Relaxed structures from a DFT study of these cases:
- MoCl5 adsorbed on a full inhibitor layer of methanethiol (bound by MeSH → CH3S* + ½ H2; 6.2 per nm²) on bare TiN(100)
- the reaction MoCl5 → MoCl4* + Cl* at a full inhibitor layer of methanethiol (bound by MeSH → CH3S* + ½ H2; 6.2 per nm²) on bare TiN(100)
- the reaction MoCl5 → MoCl5* (between the inhibitors) at a full inhibitor layer of methanethiol (bound by MeSH → CH3S* + ½ H2; 6.2 per nm²) on bare TiN(100)
- the reaction [CH3S]* + MoCl5 → Cl* + [CH3S]MoCl4 at a full inhibitor layer of methanethiol (bound by MeSH → CH3S* + ½ H2; 6.2 per nm²) on bare TiN(100)
- MoCl5 adsorbed on a full inhibitor layer of methanethiol (bound by MeSH → CH3S* + ½ H2; 6.2 per nm²), less one molecule per cell, on bare TiN(100)
- the reaction MoCl5 → MoCl4* + Cl* at a full inhibitor layer of methanethiol (bound by MeSH → CH3S* + ½ H2; 6.2 per nm²), less one molecule per cell, on bare TiN(100)
- the reaction MoCl5 → MoCl5* (between the inhibitors) at a full inhibitor layer of methanethiol (bound by MeSH → CH3S* + ½ H2; 6.2 per nm²), less one molecule per cell, on bare TiN(100)
- the reaction [CH3S]* + MoCl5 → Cl* + [CH3S]MoCl4* at a full inhibitor layer of methanethiol (bound by MeSH → CH3S* + ½ H2; 6.2 per nm²), less one molecule per cell, on bare TiN(100)

They can include metastable forms and reference structures, such as a clean host or a free molecule. Learned potentials proposed many of the starting structures, and made any amorphous part.

A slab (C10Cl5H30MoN80S10Ti80, net moment 2.8 μB), relaxed in r2SCAN+rVV10 with the first 80 atoms held:
216
Lattice="13.3585 0 0 0 13.3585 0 0 0 27.5" pbc="T T F"
N 0 0 6
N 6.679 0 6
Ti 4.676 0.668 6
Ti 11.355 0.668 6
N 2.672 1.336 6
N 9.351 1.336 6
Ti 0.668 2.004 6
Ti 7.347 2.004 6
N 5.343 2.672 6
N 12.023 2.672 6
Ti 3.34 3.34 6
Ti 10.019 3.34 6
N 1.336 4.008 6
N 8.015 4.008 6
Ti 6.011 4.676 6
Ti 12.691 4.676 6
N 4.008 5.343 6
N 10.687 5.343 6
Ti 2.004 6.011 6
Ti 8.683 6.011 6
N 0 6.679 6
N 6.679 6.679 6
Ti 4.676 7.347 6
Ti 11.355 7.347 6
N 2.672 8.015 6
N 9.351 8.015 6
Ti 0.668 8.683 6
Ti 7.347 8.683 6
N 5.343 9.351 6
N 12.023 9.351 6
Ti 3.34 10.019 6
Ti 10.019 10.019 6
N 1.336 10.687 6
N 8.015 10.687 6
Ti 6.011 11.355 6
Ti 12.691 11.355 6
N 4.008 12.023 6
N 10.687 12.023 6
Ti 2.004 12.691 6
Ti 8.683 12.691 6
Ti 0 0 8.112
Ti 6.679 0 8.112
N 4.676 0.668 8.112
N 11.355 0.668 8.112
Ti 2.672 1.336 8.112
Ti 9.351 1.336 8.112
N 0.668 2.004 8.112
N 7.347 2.004 8.112
Ti 5.343 2.672 8.112
Ti 12.023 2.672 8.112
N 3.34 3.34 8.112
N 10.019 3.34 8.112
Ti 1.336 4.008 8.112
Ti 8.015 4.008 8.112
N 6.011 4.676 8.112
N 12.691 4.676 8.112
Ti 4.008 5.343 8.112
Ti 10.687 5.343 8.112
N 2.004 6.011 8.112
N 8.683 6.011 8.112
Ti 0 6.679 8.112
Ti 6.679 6.679 8.112
N 4.676 7.347 8.112
N 11.355 7.347 8.112
Ti 2.672 8.015 8.112
Ti 9.351 8.015 8.112
N 0.668 8.683 8.112
N 7.347 8.683 8.112
Ti 5.343 9.351 8.112
Ti 12.023 9.351 8.112
N 3.34 10.019 8.112
N 10.019 10.019 8.112
Ti 1.336 10.687 8.112
Ti 8.015 10.687 8.112
N 6.011 11.355 8.112
N 12.691 11.355 8.112
Ti 4.008 12.023 8.112
Ti 10.687 12.023 8.112
N 2.004 12.691 8.112
N 8.683 12.691 8.112
Ti 11.332 0.647 10.244
Ti 4.634 0.711 10.223
Ti 0.679 1.974 10.249
Ti 7.378 2.045 10.214
N 5.348 2.685 10.239
Ti 3.33 3.333 10.232
Ti 12.682 4.645 10.245
Ti 6.004 4.67 10.209
Ti 1.988 6.007 10.239
Ti 8.7 5.957 10.214
N 6.677 6.695 10.233
Ti 11.366 7.298 10.189
Ti 4.628 7.389 10.223
N 9.356 8.014 10.226
Ti 0.725 8.656 10.221
Ti 7.355 8.741 10.186
N 12.025 9.333 10.236
N 5.352 9.37 10.248
Ti 3.353 10.027 10.23
Ti 9.997 10.072 10.214
Ti 6.024 11.36 10.227
Ti 12.684 11.356 10.2
Ti 2 12.696 10.247
Ti 8.711 12.663 10.231
N 6.681 0.018 10.251
N 2.662 1.335 10.277
N 9.353 1.334 10.267
N 12.018 2.652 10.285
Ti 10.019 3.348 10.251
N 1.333 3.992 10.276
N 8.014 4.012 10.29
N 10.691 5.327 10.297
N 4.002 5.358 10.259
N 13.356 6.66 10.253
N 2.676 8.014 10.286
N 1.344 10.676 10.267
N 8.015 10.704 10.276
N 4.01 12.04 10.267
N 10.688 12.019 10.278
N 13.347 13.346 10.265
Ti 6.683 0.019 12.215
Ti 6.679 6.696 12.189
N 11.306 7.361 12.228
Ti 9.354 8.018 12.183
N 7.397 8.667 12.228
Ti 12.037 9.327 12.203
N 12.697 11.264 12.19
N 11.319 0.649 12.306
N 4.705 0.73 12.278
N 0.635 1.939 12.292
N 7.369 1.99 12.252
N 10.014 3.319 12.304
N 3.393 3.361 12.297
N 12.7 4.617 12.299
N 6.01 4.762 12.268
N 1.947 5.995 12.31
N 8.652 6.065 12.266
N 4.726 7.413 12.284
N 0.648 8.637 12.293
Ti 5.376 9.402 12.344
N 3.408 10.045 12.269
N 10.048 9.974 12.311
N 6.015 11.436 12.315
N 1.947 12.667 12.318
N 8.664 12.707 12.296
Ti 9.349 1.337 12.394
Ti 5.34 2.732 12.351
Ti 12.003 2.675 12.419
Ti 1.358 3.942 12.38
Ti 3.98 5.391 12.36
Ti 13.344 6.658 12.386
Ti 1.383 10.623 12.385
Ti 3.98 12.085 12.369
Ti 13.323 13.298 12.357
Ti 10.697 5.365 12.539
Ti 7.972 3.998 12.601
Ti 2.678 1.326 12.729
Ti 2.698 8.005 12.684
Ti 8.002 10.678 12.673
Ti 10.697 11.98 12.683
S 6.619 9.587 14.535
S 12.477 12.118 14.5
S 1.719 2.652 14.581
S 6.157 3.374 14.554
S 9.317 4.784 14.614
S 3.307 6.343 14.555
S 12.289 6.664 14.573
S 2.305 9.661 14.563
S 9.236 11.495 14.648
S 3.663 13.315 14.579
H 8.289 6.968 14.672
Cl 9.164 1.37 14.827
H 6.437 0.979 14.855
Cl 11.973 2.802 14.864
H 10.325 9.336 14.923
H 5.554 7.143 14.982
H 5.756 11.742 15.224
H 1.565 12.318 15.261
H 3.791 3.629 15.393
C 8.613 6.237 15.416
H 0.176 8.804 15.362
C 6.209 1.833 15.497
H 1.076 6.153 15.527
C 4.71 6.814 15.588
C 9.871 10.081 15.582
C 6.003 10.805 15.723
C 2.887 3.216 15.836
H 13.281 4.813 15.758
C 0.05 5.893 15.773
C 1.089 9.186 15.816
C 2.417 12.768 15.767
H 5.217 1.687 15.915
H 7.77 5.91 16.023
C 12.111 12.973 16.048
H 12.688 0.533 16.119
H 9.388 6.661 16.055
H 9.046 9.622 16.127
H 11.056 13.221 16.106
H 5.004 5.945 16.179
H 4.42 7.634 16.245
H 5.103 10.407 16.192
H 2.085 0.276 16.339
H 6.946 1.907 16.288
H 10.623 10.441 16.282
Mo 10.007 3.194 16.412
H 2.386 3.981 16.431
H 0.857 10.074 16.407
H 2.876 12.036 16.431
H 3.138 2.37 16.476
H 1.521 8.42 16.46
H 6.77 10.984 16.476
H 13.144 6.261 16.761
H 12.376 12.31 16.874
Cl 7.998 3.655 17.53
Cl 10.993 4.957 17.57
Cl 10.652 1.626 18.021

A slab (C9ClH27N80S9Ti80), relaxed in r2SCAN+rVV10 with the first 80 atoms held:
206
Lattice="13.3585 0 0 0 13.3585 0 0 0 27.5" pbc="T T F"
N 0 0 6
N 6.679 0 6
Ti 4.676 0.668 6
Ti 11.355 0.668 6
N 2.672 1.336 6
N 9.351 1.336 6
Ti 0.668 2.004 6
Ti 7.347 2.004 6
N 5.343 2.672 6
N 12.023 2.672 6
Ti 3.34 3.34 6
Ti 10.019 3.34 6
N 1.336 4.008 6
N 8.015 4.008 6
Ti 6.011 4.676 6
Ti 12.691 4.676 6
N 4.008 5.343 6
N 10.687 5.343 6
Ti 2.004 6.011 6
Ti 8.683 6.011 6
N 0 6.679 6
N 6.679 6.679 6
Ti 4.676 7.347 6
Ti 11.355 7.347 6
N 2.672 8.015 6
N 9.351 8.015 6
Ti 0.668 8.683 6
Ti 7.347 8.683 6
N 5.343 9.351 6
N 12.023 9.351 6
Ti 3.34 10.019 6
Ti 10.019 10.019 6
N 1.336 10.687 6
N 8.015 10.687 6
Ti 6.011 11.355 6
Ti 12.691 11.355 6
N 4.008 12.023 6
N 10.687 12.023 6
Ti 2.004 12.691 6
Ti 8.683 12.691 6
Ti 0 0 8.112
Ti 6.679 0 8.112
N 4.676 0.668 8.112
N 11.355 0.668 8.112
Ti 2.672 1.336 8.112
Ti 9.351 1.336 8.112
N 0.668 2.004 8.112
N 7.347 2.004 8.112
Ti 5.343 2.672 8.112
Ti 12.023 2.672 8.112
N 3.34 3.34 8.112
N 10.019 3.34 8.112
Ti 1.336 4.008 8.112
Ti 8.015 4.008 8.112
N 6.011 4.676 8.112
N 12.691 4.676 8.112
Ti 4.008 5.343 8.112
Ti 10.687 5.343 8.112
N 2.004 6.011 8.112
N 8.683 6.011 8.112
Ti 0 6.679 8.112
Ti 6.679 6.679 8.112
N 4.676 7.347 8.112
N 11.355 7.347 8.112
Ti 2.672 8.015 8.112
Ti 9.351 8.015 8.112
N 0.668 8.683 8.112
N 7.347 8.683 8.112
Ti 5.343 9.351 8.112
Ti 12.023 9.351 8.112
N 3.34 10.019 8.112
N 10.019 10.019 8.112
Ti 1.336 10.687 8.112
Ti 8.015 10.687 8.112
N 6.011 11.355 8.112
N 12.691 11.355 8.112
Ti 4.008 12.023 8.112
Ti 10.687 12.023 8.112
N 2.004 12.691 8.112
N 8.683 12.691 8.112
Ti 11.317 0.627 10.225
Ti 4.636 0.711 10.223
Ti 0.702 1.957 10.225
Ti 7.378 2.022 10.22
N 12.021 2.652 10.246
Ti 3.335 3.334 10.243
Ti 10.001 3.349 10.223
Ti 5.985 4.674 10.208
Ti 12.7 4.666 10.231
Ti 1.994 6.007 10.236
Ti 8.694 5.979 10.24
N 6.676 6.693 10.242
Ti 11.358 7.32 10.184
Ti 4.636 7.386 10.242
N 9.352 8.018 10.231
Ti 0.718 8.646 10.238
Ti 7.355 8.729 10.193
N 12.025 9.341 10.239
Ti 3.352 10.026 10.239
Ti 9.989 10.071 10.23
Ti 6.028 11.356 10.237
Ti 12.693 11.357 10.212
Ti 2.006 12.688 10.247
Ti 8.713 12.675 10.231
N 6.681 0.011 10.251
N 2.669 1.333 10.285
N 9.352 1.338 10.26
N 5.35 2.684 10.257
N 1.337 3.989 10.266
N 8.002 4.014 10.273
N 10.692 5.33 10.261
N 3.996 5.358 10.267
N 13.353 6.664 10.265
N 2.674 8.015 10.293
N 5.351 9.366 10.256
N 1.342 10.673 10.269
N 8.015 10.703 10.282
N 4.014 12.036 10.271
N 10.69 12.013 10.286
N 13.349 13.343 10.254
Ti 6.694 0.021 12.219
Ti 12.001 2.665 12.217
N 5.982 4.761 12.239
Ti 6.69 6.681 12.216
N 11.323 7.386 12.212
Ti 9.348 7.997 12.205
N 7.398 8.661 12.226
Ti 12.025 9.34 12.201
N 12.693 11.275 12.241
N 4.716 0.732 12.264
N 11.321 0.675 12.284
N 0.624 1.937 12.264
N 7.37 1.976 12.264
N 3.389 3.349 12.326
N 10.022 3.37 12.325
N 12.712 4.588 12.294
N 1.931 5.982 12.276
N 4.713 7.401 12.32
N 0.624 8.622 12.32
N 3.405 10.045 12.293
N 10.041 9.977 12.325
N 6.021 11.429 12.327
N 1.957 12.673 12.332
N 8.672 12.725 12.295
Ti 5.354 2.734 12.377
Ti 1.343 3.934 12.364
Ti 7.993 4.004 12.36
Ti 10.685 5.349 12.371
Ti 3.977 5.405 12.371
N 8.676 6.02 12.405
Ti 13.31 6.624 12.359
Ti 5.373 9.387 12.35
Ti 1.38 10.625 12.375
Ti 3.989 12.087 12.365
Ti 13.344 13.3 12.352
Ti 9.358 1.363 12.459
Ti 2.673 1.333 12.699
Ti 2.666 8.008 12.678
Ti 8.01 10.675 12.668
Ti 10.698 12.024 12.662
S 6.305 3.573 14.544
S 11.78 6.246 14.517
S 6.644 9.537 14.538
S 12.494 12.389 14.546
S 3.766 0.036 14.578
S 1.588 2.626 14.579
S 3.097 6.351 14.561
S 2.177 9.632 14.579
S 9.235 11.559 14.643
Cl 9.474 1.623 14.754
H 10.277 9.378 14.914
H 0.013 8.622 15.012
H 12.628 4.042 15.076
H 5.252 7.287 15.162
H 6.832 1.306 15.263
H 3.703 3.572 15.292
H 5.681 11.642 15.251
H 1.678 12.41 15.312
H 12.074 1.232 15.492
C 12.302 4.919 15.636
C 0.826 9.026 15.619
C 9.907 10.163 15.579
C 6.504 2.226 15.744
C 4.386 6.906 15.702
C 5.993 10.721 15.744
C 2.803 3.209 15.788
C 2.565 12.811 15.8
C 12.18 0.222 15.876
H 5.538 2.055 16.219
H 13.137 5.268 16.244
H 9.123 9.745 16.21
H 0.452 9.856 16.218
H 5.132 10.273 16.24
H 10.733 10.523 16.192
H 11.465 4.647 16.279
H 4.688 6.058 16.318
H 3.988 7.704 16.33
H 1.197 8.23 16.266
H 2.284 0.29 16.439
H 2.358 4.02 16.365
H 3.032 12.028 16.399
H 11.264 13.306 16.399
H 3.059 2.381 16.45
H 7.248 2.511 16.486
H 6.769 10.948 16.475
H 13.03 0.179 16.557
